Relaxed structures: amorphous Si75P25 oxide

A learned potential made each cell by melting and quenching, and DFT then relaxed it at 0 K.

A cell of the glass, with its volume free (O68P8Si24), relaxed in r2SCAN+rVV10:
100
Lattice="11.4328 0 0 0 11.4328 0 0 0 11.4328" pbc="T T T"
O 2.13 9.812 0.139
O 3.738 2.626 0.192
O 1.53 7.203 0.18
Si 7.498 10.724 0.416
P 2.269 2.019 0.481
Si 0.994 8.697 0.456
O 1.248 3.023 0.646
O 6.118 6.923 0.622
O 6.618 9.433 0.834
O 5.041 4.818 1.147
Si 4.756 3.253 1.322
O 6.139 2.406 1.364
O 2.547 1.071 1.735
Si 6.243 8.143 1.699
O 7.509 0.161 1.817
O 0.588 8.774 2.013
O 11.229 0.871 2.345
Si 6.351 1.144 2.347
O 4.72 8.268 2.281
O 4.884 0.523 2.75
O 4.026 2.986 2.76
O 7.289 7.95 2.923
Si 3.539 1.443 2.965
Si 1.143 9.047 3.484
O 2.762 9.019 3.483
P 11.25 0.361 3.698
P 4.193 8.48 3.74
O 6.852 1.724 3.817
O 0.7 10.536 3.951
O 9.822 0.02 4.237
O 6.82 4.712 4.16
O 4.083 7.018 4.272
O 2.772 1.308 4.371
O 9.515 7.717 4.389
Si 7.973 8.198 4.38
O 5.015 9.376 4.541
O 0.625 8.029 4.572
O 7.945 9.794 4.772
O 0.336 1.287 4.863
O 1.508 3.434 4.863
O 2.066 5.667 5.178
P 6.645 1.564 5.31
P 1.693 1.987 5.327
O 11.041 5.695 5.261
Si 10.817 7.278 5.272
P 6.13 4.468 5.412
O 4.579 4.651 5.379
Si 3.573 5.979 5.44
Si 8.816 10.973 5.406
O 7.233 7.375 5.55
O 5.436 0.708 5.677
O 7.892 0.872 5.843
Si 0.802 4.691 5.829
O 6.346 2.93 5.929
O 11.019 3.51 6.351
O 2.02 1.797 6.73
O 6.58 5.176 6.709
O 3.426 10.941 6.746
O 10.713 7.843 6.809
O 9.542 10.644 6.782
O 3.845 6.646 6.891
O 5.928 9.854 6.947
Si 4.988 11.175 6.947
Si 7.353 6.588 6.954
O 2.188 8.725 7.04
O 0.659 10.811 6.998
O 1.281 5.011 7.398
Si 2.109 10.301 7.441
O 8.814 6.319 7.528
P 10.271 2.992 7.588
O 8.825 3.173 7.592
O 10.662 1.469 7.692
Si 10.723 11.31 7.695
Si 3.143 7.72 7.863
Si 10.012 7.222 8.146
O 6.616 7.473 8.065
Si 5.861 8.85 8.23
O 5.332 0.47 8.382
O 4.313 8.588 8.559
O 11.032 3.606 8.845
Si 0.529 4.951 8.827
O 10.995 6.262 8.983
O 2.182 10.491 9.04
O 2.314 7.185 9.113
O 9.439 8.402 9.122
O 10.516 10.787 9.202
O 6.376 9.722 9.479
Si 5.648 11.152 9.804
O 1.593 4.989 10.069
Si 9.945 9.589 10.124
O 5.965 5.197 10.208
Si 2.329 6.367 10.496
Si 2.662 10.894 10.506
O 4.266 10.978 10.618
O 6.725 0.324 10.84
O 2.061 0.965 10.785
O 11.131 8.977 11.003
O 3.857 6.314 11.08
O 8.861 10.2 11.175
P 5.304 5.781 11.357

A cell of the glass, with its volume free (O68P8Si24), relaxed in r2SCAN+rVV10:
100
Lattice="11.4615 0 0 0 11.4615 0 0 0 11.4615" pbc="T T T"
Si 0.129 9.012 0.047
O 7.758 1.353 0.126
O 0.936 3.672 0.074
O 1.752 9.031 0.196
O 6.488 10.428 0.24
P 7.229 9.042 0.275
O 3.339 11.078 0.339
Si 6.369 0.581 0.386
Si 2.474 3.323 0.367
O 8.658 9.134 0.489
Si 2.759 9.828 1.178
O 5.482 5.068 1.401
O 6.444 8.229 1.369
O 10.995 8.667 1.5
O 5.756 0.923 1.814
O 10.94 6.125 1.845
O 3.991 8.967 1.786
O 2.778 3.063 1.955
P 11.054 7.424 2.468
Si 5.386 8.712 2.546
O 1.869 10.265 2.471
O 6.46 3.115 2.933
Si 5.722 4.531 2.922
O 1.842 5.155 3.107
P 2.718 4.018 3.233
O 0.949 7.794 3.223
O 6.008 10.036 3.23
Si 5.99 1.611 3.254
O 4.222 4.377 3.549
O 9.912 7.826 3.468
O 8.65 10.146 3.601
Si 1.229 9.353 3.652
O 6.602 5.535 3.806
O 5.229 7.646 3.758
O 4.578 1.563 4.024
O 7.105 0.775 4.054
O 11.273 9.987 4.126
Si 7.207 10.635 4.147
Si 9.838 9.258 4.258
O 2.384 3 4.378
Si 6.113 6.729 4.786
O 2.258 9.35 4.904
Si 3.337 1.839 5
O 2.528 0.48 5.164
O 7.321 7.544 5.481
O 10.916 6.393 5.552
O 7.045 10.12 5.681
O 9.442 9.024 5.815
O 5.29 6.075 6.027
Si 2.392 10.554 5.958
O 6.409 2.737 6.186
Si 7.9 8.852 6.263
O 3.898 2.362 6.455
P 0.043 5.98 6.798
O 0.984 10.688 6.79
O 0.743 2.09 6.942
O 1.621 6.07 6.898
O 3.662 10.286 6.911
P 5.356 2.185 7.024
O 11.231 4.436 7.177
O 5.464 0.658 7.321
Si 5.364 6.044 7.646
P 0.613 3.234 7.816
O 7.751 8.817 7.871
O 10.986 6.745 8.071
Si 4.525 10.997 8.069
Si 2.365 5.487 8.249
O 3.935 5.519 8.172
O 5.556 7.532 8.182
P 0.71 10.258 8.247
O 1.967 3.893 8.267
O 6.516 5.073 8.289
O 5.263 2.809 8.462
O 10.585 10.103 8.459
O 1.535 9.133 8.682
Si 6.443 8.687 8.826
O 5.557 10.028 8.811
O 3.514 0.199 9.141
O 0.729 0.122 9.167
O 11.35 2.972 9.176
Si 6.407 3.735 9.194
O 7.783 2.914 9.433
O 1.658 6.201 9.514
Si 0.071 6.586 9.623
O 9.497 0.829 9.731
Si 10.658 11.198 9.73
O 10.758 5.309 10.25
O 6.864 8.397 10.361
Si 8.697 2.046 10.477
O 11.172 7.879 10.455
Si 11.088 3.782 10.602
Si 3.705 0.702 10.668
O 5.802 4.065 10.676
O 5.291 1.053 10.75
O 4.954 6.476 10.824
O 2.841 2.025 10.966
O 10.942 10.455 11.125
O 9.794 3.007 11.186
O 3.48 4.543 11.416
P 4.925 5.151 11.408

A cell of the glass, with its volume free (O68P8Si24), relaxed in r2SCAN+rVV10:
100
Lattice="11.1905 0 0 0 11.1905 0 0 0 11.1905" pbc="T T T"
O 4.178 7.19 0.024
O 3.542 2.612 0.139
P 3.338 8.496 0.083
O 0.22 9.445 0.282
O 10.064 3.372 0.414
Si 9.872 4.976 0.459
O 6.579 10.94 0.549
O 4.872 4.72 0.777
O 2.425 4.803 0.896
O 0.081 5.677 0.925
P 3.608 3.784 0.981
O 8.972 9.926 0.957
O 8.668 1.315 1.211
O 2.689 8.786 1.347
Si 7.934 11.077 1.416
O 8.748 5.6 1.462
Si 10.353 9.288 1.508
Si 9.952 2.228 1.553
O 0.132 1.323 1.666
Si 1.291 5.372 1.934
O 10.027 7.819 2.075
O 3.503 3.492 2.535
Si 9.144 6.597 2.698
O 1.814 6.732 2.67
O 11 10.135 2.731
Si 0.658 0.309 2.825
O 4.646 10.208 2.785
O 2.27 11.151 2.84
O 9.741 3.054 2.924
O 4.354 7.112 2.939
O 0.869 4.271 3.044
O 7.601 10.885 2.957
O 7.886 7.242 3.469
P 3.023 7.355 3.463
P 3.376 10.246 3.468
O 5.135 1.928 3.689
O 10.074 5.72 3.701
P 4.36 3.146 3.79
Si 10.57 4.17 3.753
O 2.637 8.868 3.829
O 5.153 4.516 3.918
O 7.715 4.419 4.114
O 0.4 1.046 4.226
Si 7.419 10.583 4.496
O 6.547 9.146 4.665
P 6.463 4.69 4.804
O 3.303 3.223 4.935
O 2.812 6.731 4.875
Si 7.147 7.608 4.862
O 3.504 10.831 4.963
O 7.103 0.879 5.177
O 10.634 3.618 5.243
O 8.845 10.146 5.185
O 6.293 6.186 5.282
Si 0.504 0.823 5.812
O 6.137 3.553 5.9
O 8.134 7.791 6.138
O 0.765 10.476 6.111
Si 7.066 2.152 6.209
O 1.043 5.469 6.315
Si 2.125 6.694 6.328
O 1.621 1.84 6.394
Si 3.052 2.535 6.406
O 10.331 1.286 6.529
Si 10.004 2.868 6.518
O 8.422 2.953 6.529
Si 8.758 9.243 6.542
P 3.933 10.957 6.477
O 4.123 1.325 6.605
O 5.394 10.472 6.655
O 1.421 8.049 6.796
O 10.182 8.949 7.182
Si 0.569 9.345 7.234
O 3.286 6.249 7.363
O 3.014 10.339 7.419
O 6.666 1.409 7.597
O 3.25 3.602 7.57
O 7.813 10.094 7.572
Si 0.262 5.041 7.686
O 10.749 3.594 7.752
O 10.264 6.132 7.822
Si 6.492 10.994 7.782
Si 3.016 5.001 8.359
O 5.855 7.758 8.357
O 1.443 5.071 8.829
O 0.72 9.785 8.793
O 8.262 7.397 9.093
Si 9.711 6.672 9.223
O 5.911 10.81 9.248
P 6.759 7.51 9.472
O 4.053 5.115 9.57
O 10.843 7.616 9.838
Si 0.696 8.817 10.08
O 9.494 5.391 10.156
O 2.265 8.287 10.152
O 6.411 6.193 10.299
O 6.755 8.631 10.569
Si 5.88 10.026 10.633
Si 4.88 5.815 10.742
O 4.317 9.616 10.83

A cell of the glass, with its volume free (O68P8Si24), relaxed in r2SCAN+rVV10:
100
Lattice="11.3532 0 0 0 11.3532 0 0 0 11.3532" pbc="T T T"
Si 2.167 10.285 0.034
O 3.756 10.415 0.194
Si 5.179 11.168 0.246
O 6.173 7.977 0.308
Si 6.532 3.902 0.615
O 8.128 3.548 0.721
O 6.331 5.471 0.813
Si 5.324 6.717 0.787
O 0.814 3.699 0.87
O 9.688 6.983 1.029
Si 2.325 4.07 1.248
O 1.418 10.409 1.466
O 5.659 3.063 1.665
O 5.53 0.081 1.777
O 3.065 2.84 1.984
O 10.152 1.587 2.108
O 2.378 5.401 2.168
O 4.61 6.813 2.241
O 10.982 8.676 2.25
P 9.812 7.651 2.451
Si 4.493 3.007 2.786
Si 0.828 9.646 2.757
O 8.58 8.193 2.983
O 10.436 3.916 3.14
Si 3.648 5.822 3.119
Si 5.799 0.515 3.3
P 10.341 2.354 3.321
O 10.504 6.509 3.315
O 1.986 8.746 3.422
O 7.25 1.151 3.486
O 4.37 4.44 3.542
O 4.68 1.67 3.675
O 0.291 10.681 3.886
O 0.341 1.976 4.096
O 6.818 3.499 4.146
Si 10.026 5.171 4.103
O 5.609 10.581 4.263
O 3.082 6.587 4.409
O 9.303 2.194 4.458
O 8.478 5.31 4.458
Si 2.637 8.084 4.744
Si 7.663 2.156 4.751
Si 0.527 0.555 4.88
P 7.284 4.567 5.248
O 3.874 8.947 5.248
O 10.902 4.935 5.464
O 1.941 0.476 5.64
Si 5.034 9.982 5.624
O 6.329 5.525 5.761
O 7.235 1.061 5.929
O 1.512 8.081 5.928
O 10.705 0.591 6.058
O 7.96 3.462 6.111
O 4.376 11.195 6.512
O 6.078 9.176 6.569
Si 2.834 0.013 6.92
O 10.757 2.905 6.934
P 11.128 4.506 6.928
P 1.153 8.872 7.227
O 11.202 9.508 7.211
P 10.466 1.442 7.302
O 8.387 8.422 7.346
O 1.11 4.699 7.438
O 2.335 9.897 7.449
Si 7.455 0.893 7.493
O 9.938 5.136 7.715
P 7.187 9.159 7.671
O 9.051 1.299 7.805
O 7.384 10.703 7.974
O 2.634 1.052 8.143
O 1.419 7.823 8.342
O 0.034 0.964 8.414
O 6.405 1.746 8.364
O 3.703 5.247 8.885
O 6.468 8.663 8.998
Si 1.466 1.175 9.249
Si 9.568 4.942 9.307
O 8.665 3.63 9.488
O 1.336 2.63 9.892
O 8.877 6.241 9.949
Si 1.182 7.672 9.944
Si 6.25 1.948 9.961
O 10.96 4.654 10.094
P 3.271 5.576 10.22
O 10.972 7.763 10.257
O 1.569 0.049 10.376
O 1.844 6.256 10.372
O 6.054 3.476 10.462
O 5.041 1.112 10.632
O 7.715 1.456 10.558
Si 6.903 8.906 10.574
O 8.508 8.719 10.719
O 1.921 8.835 10.749
Si 8.741 2.673 10.839
Si 0.179 3.314 10.801
Si 9.503 7.457 10.818
O 10.298 2.275 10.941
O 6.412 10.376 10.936
O 4.176 6.594 10.993
O 3.166 4.366 11.22

A cell of the glass, with its volume free (O68P8Si24), relaxed in r2SCAN+rVV10:
100
Lattice="11.458 0 0 0 11.458 0 0 0 11.458" pbc="T T T"
O 3.83 0.261 0.296
Si 7.463 5.702 0.371
O 10.765 7.366 0.439
P 5.139 0.856 0.506
Si 10.465 5.8 0.581
O 6.729 7.098 0.571
O 5.238 2.392 0.695
Si 5.355 7.897 0.74
O 5.847 9.426 0.931
O 0.557 9.604 0.895
O 6.494 4.581 0.989
O 8.923 5.63 1.037
Si 5.479 3.612 1.719
O 11.389 5.134 1.742
O 5.93 0.345 1.772
O 8.807 2.614 1.928
O 4.656 7.439 2.137
O 3.99 4.181 2.229
Si 5.862 10.263 2.322
Si 0.936 9.28 2.424
O 2.318 8.493 2.589
O 10.587 1.062 2.896
O 11.243 8.317 3.014
P 9.671 2.329 3.053
Si 3.812 8.39 3.149
O 4.523 9.865 3.149
O 1.04 10.698 3.178
O 5.76 3.189 3.301
P 11.427 4.887 3.276
O 7.128 9.976 3.291
O 10.661 3.508 3.463
P 4.179 3.449 3.651
O 8.712 7.906 3.683
O 3.438 2.242 3.945
O 1.291 4.879 3.863
O 10.431 5.941 3.902
Si 0.065 0.218 3.959
Si 10.258 7.566 4.026
O 8.949 2.035 4.415
Si 7.656 8.915 4.408
O 3.847 7.775 4.64
O 0.919 1.355 4.724
O 4.136 4.59 4.714
O 6.442 8.04 4.992
O 10.674 10.823 5.023
O 10.574 8.173 5.499
O 8.436 9.665 5.626
Si 5.047 7.76 5.742
Si 9.274 2.255 5.995
Si 10.031 9.652 5.958
P 0.848 2.152 6.053
O 10.848 2.724 6.121
O 1.906 3.114 6.25
Si 4.077 5.001 6.274
O 5.06 6.282 6.423
O 8.235 3.346 6.539
O 4.772 8.968 6.773
O 9.117 0.896 6.856
O 2.689 5.466 6.937
O 0.834 1.01 7.139
O 4.645 3.647 7.082
O 2.985 10.86 7.406
O 10.459 9.816 7.491
O 7.781 5.478 7.822
Si 3.995 9.699 7.964
Si 8.214 3.818 8.121
Si 1.884 0.306 8.161
O 5.375 1.52 8.223
P 5.226 3.047 8.368
O 9.813 4.222 8.43
Si 1.977 5.333 8.372
O 0.464 5.883 8.351
Si 8.743 0.857 8.456
O 7.431 11.371 8.598
O 6.503 3.713 8.719
O 3.158 8.616 8.796
O 8.412 2.34 8.937
O 1.873 3.774 8.882
O 7.148 7.722 8.908
P 7.94 6.505 8.962
Si 10.87 10.346 8.963
O 5.009 10.461 8.958
O 2.631 1.45 9.053
Si 10.55 5.457 9.1
O 9.509 6.745 9.066
O 0.962 10.821 9.063
Si 5.979 0.241 9.155
O 9.928 0.155 9.294
O 2.923 6.085 9.447
O 4.216 3.283 9.534
P 2.668 2.815 9.803
Si 3.017 7.594 10.031
O 10.77 9.171 10.049
O 7.68 5.541 10.222
O 6.098 0.681 10.715
O 10.859 5.09 10.652
O 1.602 7.883 10.731
O 4.296 7.701 11.002
O 2.355 2.849 11.208
Si 0.204 8.518 11.216
